Relaxed surfaces of VMgO2 (I41/amd)

Miller indices refer to the conventional cell with roughly a = 4.3 Å, c = 8.5 Å. A slab's termination, or an adsorbate's site, needn't be the most stable one. Unless it was free, the lattice is the bulk crystal's, which may come from another functional.

A (100) slab with CO added as an adsorbate (1 C, 16 Mg, 33 O and 16 V atoms), relaxed in r2SCAN+U with the first 16 atoms held:
66
Lattice="-8.5755 0 0 -4.2878 -8.4613 0 0 0 20.9916" pbc="T T F"
V -10.725 -6.342 6.001
O -8.583 -6.266 6.045
V -6.436 -6.342 6.001
O -4.295 -6.265 6.044
O -6.44 -4.173 5.996
O -2.152 -4.174 5.996
O -8.579 -2.169 5.996
O -4.29 -2.17 5.996
O -6.435 -0.079 6.045
O -2.147 -0.078 6.043
V -4.293 -0.002 6.001
V -0.006 -0.002 6.001
Mg -8.581 -4.214 6.087
Mg -4.292 -4.214 6.086
Mg -6.438 -2.13 6.086
Mg -2.149 -2.13 6.086
O -8.582 -8.404 8.144
O -4.295 -8.404 8.141
O -10.723 -6.401 8.142
O -6.436 -6.401 8.144
Mg -10.724 -8.459 8.154
Mg -6.437 -8.459 8.154
Mg -8.582 -6.345 8.157
Mg -4.294 -6.345 8.156
O -8.58 -4.28 8.196
O -4.292 -4.279 8.195
V -6.438 -4.232 8.172
V -2.15 -4.232 8.171
V -8.58 -2.112 8.171
O -6.438 -2.064 8.196
V -4.293 -2.111 8.171
O -2.15 -2.064 8.195
V -8.581 -8.458 10.324
V -10.723 -6.342 10.321
O -8.582 -6.295 10.303
V -6.44 -6.342 10.325
O -4.295 -6.295 10.293
Mg -8.581 -4.233 10.339
O -6.438 -4.175 10.349
Mg -4.292 -4.23 10.335
O -2.152 -4.174 10.348
O -8.579 -2.17 10.346
O -4.292 -2.17 10.349
Mg -6.437 -2.116 10.334
Mg -2.149 -2.117 10.333
O -6.435 -0.05 10.295
O -2.148 -0.05 10.295
V -0.005 -0.001 10.317
Mg -6.428 -8.45 12.394
Mg -10.729 -8.446 12.4
Mg -4.29 -6.361 12.404
O -8.579 -4.297 12.439
O -4.292 -4.308 12.447
O -6.438 -2.036 12.447
O -2.151 -2.036 12.445
O -8.581 -8.414 12.501
O -4.295 -8.407 12.492
O -10.734 -6.402 12.493
O -6.42 -6.403 12.501
Mg -8.592 -6.35 12.461
V -6.437 -4.23 12.489
V -2.15 -4.232 12.489
V -8.58 -2.113 12.486
V -4.292 -2.114 12.489
C -8.271 -6.707 14.835
O -7.937 -7.152 15.816

A (100) slab with CO added as an adsorbate (1 C, 16 Mg, 33 O and 16 V atoms), relaxed in r2SCAN+U with the first 16 atoms held:
66
Lattice="-8.5755 0 0 -4.2878 -8.4613 0 0 0 20.9916" pbc="T T F"
V -10.725 -6.342 6.001
O -8.583 -6.266 6.045
V -6.436 -6.342 6.001
O -4.295 -6.265 6.044
O -6.44 -4.173 5.996
O -2.152 -4.174 5.996
O -8.579 -2.169 5.996
O -4.29 -2.17 5.996
O -6.435 -0.079 6.045
O -2.147 -0.078 6.043
V -4.293 -0.002 6.001
V -0.006 -0.002 6.001
Mg -8.581 -4.214 6.087
Mg -4.292 -4.214 6.086
Mg -6.438 -2.13 6.086
Mg -2.149 -2.13 6.086
O -8.582 -8.404 8.14
O -4.295 -8.404 8.14
O -10.724 -6.399 8.139
O -6.435 -6.4 8.14
Mg -10.724 -8.459 8.154
Mg -6.436 -8.46 8.154
Mg -8.581 -6.345 8.153
Mg -4.294 -6.345 8.153
O -8.582 -4.279 8.197
O -4.29 -4.279 8.197
V -6.437 -4.231 8.172
V -2.15 -4.233 8.183
V -8.58 -2.111 8.171
O -6.438 -2.063 8.195
V -4.293 -2.111 8.171
O -2.15 -2.066 8.198
V -10.724 -6.339 10.316
O -8.581 -6.295 10.289
V -6.437 -6.339 10.315
O -4.295 -6.295 10.289
Mg -8.587 -4.227 10.335
O -6.439 -4.172 10.348
Mg -4.286 -4.227 10.335
O -8.578 -2.167 10.346
O -4.293 -2.167 10.347
Mg -6.437 -2.114 10.333
Mg -2.15 -2.118 10.337
O -6.436 -0.048 10.293
V -4.293 0 10.316
O -2.148 -0.047 10.293
V -0.006 0 10.316
O -2.15 -4.176 10.39
Mg -10.725 -8.439 12.401
Mg -6.437 -8.44 12.4
Mg -8.582 -6.356 12.396
Mg -4.294 -6.356 12.396
O -8.59 -4.303 12.417
O -4.281 -4.303 12.417
O -6.439 -2.032 12.446
O -2.151 -2.038 12.423
O -8.584 -8.401 12.493
O -4.295 -8.401 12.493
O -10.723 -6.386 12.472
O -6.435 -6.394 12.49
V -6.437 -4.228 12.486
V -8.58 -2.107 12.486
V -4.294 -2.107 12.487
V -2.15 -4.22 12.6
C -2.154 -4.167 14.685
O -2.162 -4.122 15.824

A (100) slab with CO added as an adsorbate (1 C, 16 Mg, 33 O and 16 V atoms), relaxed in r2SCAN+U with the first 16 atoms held:
66
Lattice="-8.5755 0 0 -4.2878 -8.4613 0 0 0 20.9916" pbc="T T F"
V -10.725 -6.342 6.001
O -8.583 -6.266 6.045
V -6.436 -6.342 6.001
O -4.295 -6.265 6.044
O -6.44 -4.173 5.996
O -2.152 -4.174 5.996
O -8.579 -2.169 5.996
O -4.29 -2.17 5.996
O -6.435 -0.079 6.045
O -2.147 -0.078 6.043
V -4.293 -0.002 6.001
V -0.006 -0.002 6.001
Mg -8.581 -4.214 6.087
Mg -4.292 -4.214 6.086
Mg -6.438 -2.13 6.086
Mg -2.149 -2.13 6.086
O -8.582 -8.404 8.14
O -4.295 -8.404 8.14
O -10.723 -6.4 8.14
O -6.435 -6.399 8.139
Mg -10.724 -8.46 8.155
Mg -6.436 -8.459 8.153
Mg -8.582 -6.345 8.153
Mg -4.293 -6.345 8.153
O -8.578 -4.279 8.197
O -4.294 -4.279 8.197
V -6.437 -4.233 8.183
V -2.15 -4.231 8.172
V -8.581 -2.111 8.171
O -6.438 -2.066 8.198
V -4.293 -2.111 8.17
O -2.15 -2.063 8.194
V -10.725 -6.339 10.315
O -8.583 -6.295 10.289
V -6.437 -6.339 10.315
O -4.293 -6.295 10.289
Mg -8.573 -4.227 10.335
Mg -4.3 -4.227 10.336
O -2.151 -4.172 10.348
O -8.581 -2.167 10.346
O -4.291 -2.167 10.346
Mg -6.438 -2.118 10.337
Mg -2.15 -2.114 10.333
O -6.436 -0.047 10.292
V -4.294 0 10.316
O -2.148 -0.048 10.292
V -0.006 0 10.316
O -6.439 -4.177 10.39
Mg -10.724 -8.44 12.4
Mg -6.437 -8.439 12.401
Mg -8.581 -6.356 12.396
Mg -4.295 -6.356 12.396
O -8.568 -4.303 12.418
O -4.301 -4.303 12.418
O -6.439 -2.038 12.424
O -2.151 -2.032 12.445
O -8.582 -8.401 12.492
O -4.297 -8.401 12.492
O -10.722 -6.394 12.49
O -6.435 -6.385 12.472
V -2.15 -4.228 12.486
V -8.582 -2.106 12.485
V -4.292 -2.106 12.486
V -6.438 -4.219 12.601
C -6.433 -4.157 14.688
O -6.429 -4.097 15.826

A (100) slab with H2O added as an adsorbate (2 H, 16 Mg, 33 O and 16 V atoms), relaxed in r2SCAN+U with the first 16 atoms held:
67
Lattice="-8.5755 0 0 -4.2878 -8.4613 0 0 0 20.9916" pbc="T T F"
V -10.725 -6.342 6.001
O -8.583 -6.266 6.045
V -6.436 -6.342 6.001
O -4.295 -6.265 6.044
O -6.44 -4.173 5.996
O -2.152 -4.174 5.996
O -8.579 -2.169 5.996
O -4.29 -2.17 5.996
O -6.435 -0.079 6.045
O -2.147 -0.078 6.043
V -4.293 -0.002 6.001
V -0.006 -0.002 6.001
Mg -8.581 -4.214 6.087
Mg -4.292 -4.214 6.086
Mg -6.438 -2.13 6.086
Mg -2.149 -2.13 6.086
O -8.583 -8.405 8.142
O -4.293 -8.403 8.143
O -10.724 -6.402 8.143
O -6.435 -6.401 8.139
Mg -10.724 -8.46 8.156
Mg -6.436 -8.459 8.154
Mg -8.581 -6.345 8.154
Mg -4.294 -6.344 8.155
O -8.581 -4.279 8.196
O -4.293 -4.28 8.197
V -6.438 -4.233 8.173
V -2.151 -4.233 8.173
V -8.579 -2.111 8.171
O -6.438 -2.063 8.198
V -4.294 -2.113 8.171
O -2.15 -2.064 8.196
V -4.291 -8.46 10.32
V -10.723 -6.341 10.321
O -8.583 -6.297 10.291
V -6.437 -6.341 10.317
O -4.292 -6.288 10.303
Mg -8.574 -4.231 10.336
O -6.438 -4.175 10.349
Mg -4.301 -4.229 10.344
O -8.572 -2.167 10.35
Mg -6.438 -2.12 10.343
Mg -2.145 -2.115 10.33
O -6.434 -0.052 10.302
O -2.146 -0.052 10.29
V -4.292 0 10.318
O -2.16 -4.171 10.35
O -4.297 -2.174 10.351
Mg -10.723 -8.432 12.408
Mg -6.428 -8.438 12.4
Mg -8.569 -6.352 12.407
Mg -4.299 -6.364 12.406
O -8.591 -4.303 12.423
O -2.146 -2.028 12.442
O -8.579 -8.399 12.494
O -4.29 -8.405 12.495
O -10.722 -6.396 12.497
O -6.429 -6.411 12.478
O -4.284 -4.302 12.506
V -10.717 -4.232 12.49
V -6.447 -4.232 12.531
V -8.582 -2.111 12.488
V -4.273 -2.086 12.476
O -6.429 -2.019 12.5
H -5.11 -4.057 14.505
H -6.161 -2.943 14.587
O -6.04 -3.893 14.742

A (100) slab with H2O added as an adsorbate (2 H, 16 Mg, 33 O and 16 V atoms), relaxed in r2SCAN+U with the first 16 atoms held:
67
Lattice="-8.5755 0 0 -4.2878 -8.4613 0 0 0 20.9916" pbc="T T F"
V -10.725 -6.342 6.001
O -8.583 -6.266 6.045
V -6.436 -6.342 6.001
O -4.295 -6.265 6.044
O -6.44 -4.173 5.996
O -2.152 -4.174 5.996
O -8.579 -2.169 5.996
O -4.29 -2.17 5.996
O -6.435 -0.079 6.045
O -2.147 -0.078 6.043
V -4.293 -0.002 6.001
V -0.006 -0.002 6.001
Mg -8.581 -4.214 6.087
Mg -4.292 -4.214 6.086
Mg -6.438 -2.13 6.086
Mg -2.149 -2.13 6.086
O -8.582 -8.405 8.142
O -4.294 -8.403 8.142
O -10.725 -6.401 8.142
O -6.434 -6.401 8.138
Mg -10.724 -8.46 8.155
Mg -6.436 -8.459 8.154
Mg -8.581 -6.345 8.154
Mg -4.294 -6.344 8.154
O -8.582 -4.279 8.197
O -4.293 -4.28 8.198
V -6.439 -4.232 8.175
V -2.151 -4.232 8.173
V -8.58 -2.111 8.171
O -6.438 -2.064 8.197
V -4.293 -2.113 8.172
O -2.15 -2.065 8.195
V -10.723 -6.34 10.32
O -8.583 -6.297 10.29
V -6.436 -6.342 10.316
O -4.291 -6.286 10.306
Mg -8.573 -4.23 10.337
Mg -4.301 -4.228 10.341
O -8.579 -2.168 10.348
Mg -6.439 -2.119 10.342
Mg -2.146 -2.116 10.335
O -2.146 -0.053 10.291
O -6.434 -0.048 10.293
V -4.291 -0.001 10.317
V -0.004 0 10.318
O -6.439 -4.175 10.354
O -2.162 -4.172 10.353
O -4.291 -2.177 10.352
Mg -10.722 -8.438 12.401
Mg -6.427 -8.441 12.401
Mg -8.565 -6.356 12.406
Mg -4.296 -6.376 12.405
O -8.588 -4.306 12.429
O -2.147 -2.03 12.448
O -8.579 -8.401 12.494
O -4.289 -8.409 12.493
O -10.72 -6.398 12.496
O -6.428 -6.41 12.47
O -4.279 -4.307 12.525
V -10.708 -4.233 12.491
V -6.449 -4.229 12.544
V -8.573 -2.112 12.488
V -4.285 -2.083 12.48
O -6.43 -2.021 12.453
H -4.912 -4.207 14.195
O -5.753 -4.277 14.719
H -5.831 -3.466 15.227

A (100) slab with H2O added as an adsorbate (2 H, 16 Mg, 33 O and 16 V atoms), relaxed in r2SCAN+U with the first 16 atoms held:
67
Lattice="-8.5755 0 0 -4.2878 -8.4613 0 0 0 20.9916" pbc="T T F"
V -10.725 -6.342 6.001
O -8.583 -6.266 6.045
V -6.436 -6.342 6.001
O -4.295 -6.265 6.044
O -6.44 -4.173 5.996
O -2.152 -4.174 5.996
O -8.579 -2.169 5.996
O -4.29 -2.17 5.996
O -6.435 -0.079 6.045
O -2.147 -0.078 6.043
V -4.293 -0.002 6.001
V -0.006 -0.002 6.001
Mg -8.581 -4.214 6.087
Mg -4.292 -4.214 6.086
Mg -6.438 -2.13 6.086
Mg -2.149 -2.13 6.086
O -8.582 -8.405 8.142
O -4.294 -8.403 8.142
O -10.725 -6.401 8.142
O -6.434 -6.401 8.138
Mg -10.724 -8.46 8.155
Mg -6.436 -8.459 8.154
Mg -8.581 -6.345 8.154
Mg -4.294 -6.344 8.154
O -8.582 -4.279 8.196
O -4.293 -4.28 8.198
V -6.439 -4.232 8.174
V -2.151 -4.232 8.173
V -8.58 -2.111 8.171
O -6.438 -2.064 8.197
V -4.293 -2.113 8.172
O -2.15 -2.065 8.196
V -10.723 -6.34 10.321
O -8.582 -6.297 10.29
V -6.436 -6.342 10.316
O -4.292 -6.286 10.306
Mg -8.574 -4.23 10.336
Mg -4.301 -4.228 10.341
O -8.578 -2.168 10.348
Mg -6.438 -2.119 10.343
Mg -2.145 -2.116 10.334
O -2.146 -0.052 10.291
O -6.434 -0.049 10.295
V -4.291 -0.001 10.317
V -0.003 0 10.318
O -6.439 -4.175 10.352
O -2.162 -4.172 10.353
O -4.292 -2.177 10.352
Mg -10.722 -8.438 12.402
Mg -6.427 -8.44 12.401
Mg -8.566 -6.355 12.406
Mg -4.296 -6.375 12.405
O -8.588 -4.306 12.427
O -2.146 -2.03 12.448
O -8.578 -8.401 12.494
O -4.289 -8.408 12.493
O -10.719 -6.399 12.496
O -6.426 -6.409 12.472
O -4.278 -4.307 12.526
V -10.709 -4.233 12.492
V -6.45 -4.229 12.54
V -8.574 -2.112 12.488
V -4.282 -2.083 12.48
O -6.429 -2.02 12.459
H -4.944 -4.213 14.216
O -5.796 -4.214 14.724
H -5.894 -3.325 15.079

A (100) slab with H2O added as an adsorbate (2 H, 16 Mg, 33 O and 16 V atoms), relaxed in r2SCAN+U with the first 16 atoms held:
67
Lattice="-8.5755 0 0 -4.2878 -8.4613 0 0 0 20.9916" pbc="T T F"
V -10.725 -6.342 6.001
O -8.583 -6.266 6.045
V -6.436 -6.342 6.001
O -4.295 -6.265 6.044
O -6.44 -4.173 5.996
O -2.152 -4.174 5.996
O -8.579 -2.169 5.996
O -4.29 -2.17 5.996
O -6.435 -0.079 6.045
O -2.147 -0.078 6.043
V -4.293 -0.002 6.001
V -0.006 -0.002 6.001
Mg -8.581 -4.214 6.087
Mg -4.292 -4.214 6.086
Mg -6.438 -2.13 6.086
Mg -2.149 -2.13 6.086
O -8.582 -8.403 8.141
O -4.295 -8.405 8.14
O -10.722 -6.401 8.141
O -6.438 -6.401 8.149
Mg -10.724 -8.459 8.153
Mg -6.437 -8.458 8.155
Mg -8.581 -6.345 8.16
Mg -4.295 -6.346 8.155
O -8.58 -4.282 8.199
O -4.292 -4.28 8.195
V -6.439 -4.233 8.17
V -2.148 -4.233 8.171
V -8.581 -2.113 8.172
O -6.438 -2.065 8.194
V -4.292 -2.111 8.17
O -2.15 -2.064 8.196
V -8.582 -8.46 10.32
V -10.723 -6.344 10.318
O -8.582 -6.292 10.319
V -6.441 -6.343 10.334
O -4.297 -6.294 10.292
Mg -8.581 -4.235 10.348
O -6.442 -4.176 10.347
Mg -4.289 -4.23 10.329
O -2.147 -4.174 10.35
O -8.579 -2.173 10.348
O -4.291 -2.173 10.344
Mg -6.437 -2.113 10.329
Mg -2.149 -2.115 10.332
O -6.437 -0.05 10.291
O -2.147 -0.048 10.297
V -0.005 -0.002 10.316
Mg -6.434 -8.453 12.397
Mg -10.727 -8.449 12.404
Mg -4.279 -6.364 12.405
O -4.289 -4.306 12.441
O -6.437 -2.036 12.439
O -2.15 -2.036 12.443
O -8.583 -8.42 12.477
O -4.294 -8.408 12.489
O -10.743 -6.401 12.482
Mg -8.635 -6.388 12.494
O -6.397 -6.401 12.532
O -8.576 -4.285 12.475
V -6.417 -4.214 12.471
V -2.16 -4.227 12.486
V -8.58 -2.099 12.488
V -4.291 -2.107 12.485
H -7.259 -6.181 14.307
H -8.316 -5.079 14.354
O -8.163 -6 14.633

A (100) slab (16 Mg, 32 O and 16 V atoms), relaxed in r2SCAN+U with the first 16 atoms held:
64
Lattice="-8.5755 0 0 -4.2878 -8.4613 0 0 0 20.9916" pbc="T T F"
V -10.725 -6.342 6.001
O -8.583 -6.266 6.045
V -6.436 -6.342 6.001
O -4.295 -6.265 6.044
O -6.44 -4.173 5.996
O -2.152 -4.174 5.996
O -8.579 -2.169 5.996
O -4.29 -2.17 5.996
O -6.435 -0.079 6.045
O -2.147 -0.078 6.043
V -4.293 -0.002 6.001
V -0.006 -0.002 6.001
Mg -8.581 -4.214 6.087
Mg -4.292 -4.214 6.086
Mg -6.438 -2.13 6.086
Mg -2.149 -2.13 6.086
O -8.582 -8.404 8.142
O -4.295 -8.404 8.142
O -10.724 -6.401 8.142
O -6.435 -6.401 8.142
Mg -10.724 -8.46 8.155
Mg -6.437 -8.459 8.155
Mg -8.582 -6.346 8.155
Mg -4.294 -6.345 8.154
O -8.58 -4.28 8.197
O -4.292 -4.28 8.196
V -6.438 -4.232 8.172
V -2.15 -4.232 8.172
V -8.581 -2.112 8.172
O -6.438 -2.064 8.196
V -4.293 -2.112 8.172
O -2.15 -2.064 8.196
V -10.724 -6.342 10.32
O -8.582 -6.295 10.295
V -6.437 -6.343 10.32
O -4.294 -6.294 10.296
Mg -8.58 -4.229 10.338
O -6.439 -4.174 10.35
Mg -4.293 -4.229 10.335
O -2.151 -4.173 10.35
O -8.579 -2.17 10.35
O -4.292 -2.171 10.35
Mg -6.438 -2.115 10.337
Mg -2.15 -2.115 10.337
O -6.436 -0.049 10.296
V -4.293 -0.001 10.32
O -2.148 -0.049 10.295
V -0.006 -0.001 10.32
Mg -10.724 -8.444 12.406
Mg -6.436 -8.444 12.406
Mg -8.581 -6.359 12.406
Mg -4.294 -6.36 12.405
O -8.58 -4.309 12.447
O -4.292 -4.309 12.449
O -6.439 -2.035 12.448
O -2.151 -2.034 12.448
O -8.583 -8.404 12.496
O -4.296 -8.405 12.496
O -10.723 -6.4 12.496
O -6.435 -6.4 12.495
V -6.437 -4.232 12.49
V -2.151 -4.232 12.491
V -8.581 -2.111 12.491
V -4.292 -2.111 12.49
